Relaxed surfaces of La2TiO5 (Pnma)

Miller indices refer to the conventional cell with roughly a = 11.0 Å, b = 3.9 Å, c = 11.4 Å. A slab's termination, or an adsorbate's site, needn't be the most stable one. Unless it was free, the lattice is the bulk crystal's, which may come from another functional.

A (210) slab (32 La, 80 O and 16 Ti atoms), relaxed in r2SCAN:
128
Lattice="11.4346 0 0 0 13.548 0 0 0 27.2378" pbc="T T F"
O 2.907 1.86 7.764
O 2.811 8.634 7.764
O 11.12 1.44 8.079
O 7.158 1.667 8.109
O 6.032 8.214 8.079
O 9.994 8.44 8.109
O 1.13 5.129 8.241
O 4.588 11.903 8.241
O 7.989 4.628 8.322
O 9.163 11.402 8.322
Ti 1.412 1.273 8.638
Ti 4.305 8.047 8.638
La 5.032 0.638 8.738
La 3.158 4.123 8.699
La 0.685 7.412 8.738
La 2.559 10.897 8.699
La 8.947 0.27 8.903
La 8.205 7.044 8.903
La 10.68 3.882 8.959
La 6.472 10.656 8.959
Ti 7.25 3.236 9.153
Ti 9.902 10.01 9.153
O 5.328 3.094 9.401
O 3.847 6.461 9.397
O 0.389 9.868 9.401
O 1.87 13.235 9.397
O 10.254 6.117 9.711
O 6.898 12.891 9.711
O 8.876 2.477 9.838
O 1.404 2.663 9.846
O 8.276 9.251 9.838
O 4.313 9.437 9.846
O 3.07 4.204 11.047
O 2.648 10.978 11.047
O 4.548 0.661 11.094
O 1.17 7.435 11.094
O 7.16 3.991 11.173
O 9.992 10.765 11.173
O 9.439 0.143 11.355
O 11.032 3.777 11.35
O 7.713 6.917 11.355
O 6.12 10.551 11.35
Ti 1.433 3.506 11.721
Ti 4.284 10.28 11.721
La 3.267 6.481 11.822
La 2.45 13.255 11.822
La 5.056 2.939 11.902
La 0.661 9.713 11.902
La 10.715 6.135 12.102
La 6.437 12.909 12.102
La 8.969 2.532 12.191
La 8.183 9.306 12.191
Ti 7.196 5.528 12.349
Ti 9.955 12.302 12.349
O 1.857 2.052 12.647
O 5.343 5.311 12.627
O 3.86 8.826 12.647
O 0.374 12.085 12.627
O 6.885 1.611 12.899
O 1.408 4.992 12.928
O 10.267 8.385 12.899
O 4.309 11.766 12.928
O 8.811 4.807 13.024
O 8.341 11.581 13.024
O 3.093 6.523 14.214
O 2.624 13.297 14.214
O 4.549 2.946 14.339
O 7.126 6.338 14.31
O 1.168 9.72 14.339
O 10.026 13.112 14.31
O 9.577 2.505 14.591
O 11.06 6.019 14.611
O 7.575 9.279 14.591
O 6.092 12.793 14.611
Ti 1.479 5.803 14.888
Ti 4.238 12.577 14.888
La 2.466 2.024 15.047
La 3.251 8.798 15.047
La 4.998 5.196 15.136
La 0.719 11.97 15.136
La 6.378 1.617 15.336
La 10.774 8.391 15.336
La 8.984 4.849 15.416
La 8.168 11.623 15.416
Ti 10.002 1.05 15.517
Ti 7.15 7.824 15.517
O 0.403 0.78 15.888
O 1.995 4.413 15.883
O 5.314 7.554 15.888
O 3.722 11.187 15.883
O 4.275 0.565 16.064
O 6.887 3.896 16.144
O 1.443 7.339 16.064
O 10.265 10.67 16.144
O 8.365 0.352 16.191
O 8.787 7.126 16.191
O 10.03 1.894 17.392
O 2.558 2.08 17.4
O 7.122 8.668 17.392
O 3.159 8.854 17.4
O 4.537 5.213 17.527
O 1.181 11.987 17.527
O 6.106 1.462 17.837
O 9.564 4.869 17.841
O 11.046 8.236 17.837
O 7.588 11.643 17.841
Ti 4.184 1.32 18.085
Ti 1.533 8.094 18.085
La 0.754 0.674 18.279
La 2.488 4.287 18.334
La 4.963 7.448 18.279
La 3.23 11.061 18.334
La 8.277 0.433 18.538
La 6.402 3.918 18.5
La 8.875 7.207 18.538
La 10.75 10.692 18.5
Ti 10.022 3.283 18.599
Ti 7.13 10.057 18.599
O 2.272 6.703 18.916
O 3.445 13.477 18.916
O 6.847 6.201 18.997
O 10.305 12.975 18.997
O 4.277 2.89 19.129
O 1.441 9.664 19.129
O 0.315 3.117 19.158
O 5.402 9.891 19.158
O 8.528 2.696 19.474
O 8.624 9.47 19.474

A (110) slab (24 La, 60 O and 12 Ti atoms), relaxed in r2SCAN:
96
Lattice="11.4346 0 0 0 11.7154 0 0 0 26.8054" pbc="T T F"
O 4.55 10.806 7.984
O 9.543 10.566 8.118
La 2.53 9.677 8.343
O 0.337 8.504 8.541
La 6.363 9.348 8.474
O 2.886 2.505 8.575
O 8.477 7.98 8.666
O 11.117 2.069 8.815
Ti 10.008 8.993 8.784
O 7.139 2.216 8.925
O 4.284 8.15 8.889
La 5.017 1.079 9.18
La 8.968 0.747 9.315
Ti 1.409 1.697 9.278
O 1.88 11.665 9.544
O 6.873 11.193 9.722
O 7.951 4.986 9.918
O 1.14 5.43 10.013
La 3.178 4.42 10.074
La 10.671 4.115 10.313
Ti 7.221 3.443 10.364
O 5.291 3.24 10.513
O 10.047 8.931 10.645
O 2.584 9.1 10.556
O 6.141 8.524 10.681
O 8.867 2.562 10.829
Ti 4.256 8.175 10.781
O 1.434 2.609 10.856
La 8.217 7.149 11.002
La 0.703 7.542 10.997
O 3.779 6.545 11.321
O 4.547 0.432 11.441
O 10.258 6.119 11.603
O 9.434 11.638 11.688
La 2.432 11.077 11.945
La 6.443 10.607 12.07
Ti 9.97 10.065 12.342
O 3.074 3.882 12.367
O 0.389 9.732 12.402
O 7.112 3.603 12.453
O 4.303 9.319 12.506
O 11.036 3.367 12.581
O 8.364 9.097 12.577
La 5.01 2.378 12.873
Ti 1.449 3.024 12.861
La 8.959 1.948 13.102
O 1.915 1.414 13.447
O 7.632 6.419 13.358
O 1.156 6.983 13.35
O 6.873 0.851 13.455
La 3.242 5.886 13.704
Ti 7.166 4.81 13.944
La 10.727 5.455 13.932
O 5.318 4.466 14.225
O 2.647 10.452 14.228
O 10.02 10.23 14.299
O 8.792 3.951 14.438
O 1.395 4.23 14.352
O 6.106 9.817 14.403
Ti 4.253 9.484 14.463
La 0.726 8.942 14.735
La 8.149 8.472 14.86
O 3.716 7.911 15.117
O 4.54 1.714 15.203
O 10.264 7.402 15.365
O 9.496 1.289 15.484
La 6.42 0.292 15.809
La 2.5 0.684 15.803
O 7.152 5.225 15.95
O 3.149 5.272 15.977
Ti 9.973 11.374 16.024
O 0.424 11.025 16.124
O 8.302 10.449 16.249
O 4.329 10.618 16.16
O 11.008 4.594 16.292
Ti 1.503 4.391 16.441
La 4.954 3.719 16.492
La 8.896 3.413 16.731
O 6.858 2.404 16.792
O 2.234 2.848 16.887
O 1.155 8.356 17.083
O 7.598 7.884 17.261
Ti 7.126 6.137 17.527
La 3.251 7.087 17.491
La 10.734 6.754 17.626
O 1.421 5.618 17.881
O 10.002 11.399 17.916
O 5.4 5.765 17.99
Ti 4.29 10.556 18.021
O 2.76 11.569 18.14
O 8.603 5.329 18.231
La 0.646 10.201 18.332
O 6.055 11.045 18.264
La 8.247 9.872 18.463
O 3.826 8.983 18.688
O 10.268 8.743 18.821

A (010) slab (24 La, 60 O and 12 Ti atoms), relaxed in r2SCAN:
96
Lattice="11.0371 0 0 0 11.4346 0 0 0 27.4253" pbc="T T F"
O 8.009 2.934 7.721
O 8.612 11.099 7.768
La 9.854 8.875 7.936
O 10.695 1.998 7.991
La 9.491 5.054 7.983
O 0.017 6.863 7.963
O 8.295 7.131 7.978
Ti 9.012 1.439 8.12
O 2.947 8.548 9.613
O 2.419 0.321 9.689
La 1.499 6.43 9.725
La 1.128 2.454 9.761
La 6.643 3.147 9.755
O 2.734 4.29 9.846
O 10.871 4.557 9.756
O 7.989 5.263 9.787
Ti 7.661 7.193 9.78
O 8.623 8.862 9.845
O 0.264 9.544 9.764
O 8.468 1.393 9.886
O 6.033 7.804 9.868
La 7.035 10.728 9.876
O 5.636 1.133 10.001
Ti 1.994 10.025 10.059
O 5.087 3.737 11.623
Ti 3.367 4.256 11.609
La 4.401 8.199 11.593
La 4.048 0.736 11.697
O 7.952 3.071 11.735
O 3.045 6.13 11.717
O 0.167 6.884 11.677
O 8.26 7.111 11.741
O 10.645 1.96 11.764
O 2.427 2.599 11.782
La 9.552 4.995 11.765
La 9.999 8.964 11.81
O 2.484 10.032 11.828
O 5.578 10.266 11.762
O 8.511 11.031 11.762
Ti 8.932 1.454 11.879
Ti 7.628 7.167 13.587
O 5.916 7.657 13.574
O 2.487 0.393 13.742
O 5.432 1.164 13.711
O 8.428 1.404 13.717
La 1.056 2.452 13.74
La 6.574 3.265 13.685
O 2.909 4.314 13.708
O 10.95 4.553 13.714
O 8.005 5.324 13.683
La 1.512 6.427 13.681
O 3.083 8.369 13.691
O 8.602 8.783 13.734
La 7.031 10.725 13.745
Ti 2.11 9.985 13.838
O 0.398 9.495 13.851
Ti 3.413 4.264 15.546
O 7.945 3.119 15.643
O 8.002 7.12 15.598
La 4.481 8.188 15.616
La 4.034 0.723 15.661
O 2.433 2.646 15.69
O 5.127 3.758 15.662
La 9.566 4.982 15.728
O 2.992 6.121 15.664
O 0.06 6.886 15.663
O 2.742 10.041 15.685
O 5.685 10.268 15.748
O 8.563 11.022 15.708
Ti 8.885 1.461 15.816
O 10.606 1.981 15.803
La 9.919 8.953 15.832
O 0.118 4.584 17.424
Ti 7.513 7.127 17.367
O 2.949 4.324 17.539
La 1.516 6.424 17.55
O 2.47 0.454 17.639
O 8.252 1.428 17.579
O 3.104 8.29 17.58
O 0.514 9.348 17.557
Ti 2.142 9.959 17.645
O 5.353 1.16 17.67
La 1.124 2.57 17.671
La 6.647 3.263 17.664
O 7.937 5.396 17.737
O 5.783 7.608 17.661
La 7.017 10.722 17.7
O 8.465 8.604 17.812
Ti 3.494 4.279 19.305
La 3.972 0.664 19.442
O 5.177 3.719 19.434
O 2.776 10.021 19.448
La 4.335 8.277 19.489
O 5.535 10.289 19.462
O 2.491 2.783 19.704
O 3.093 6.053 19.657
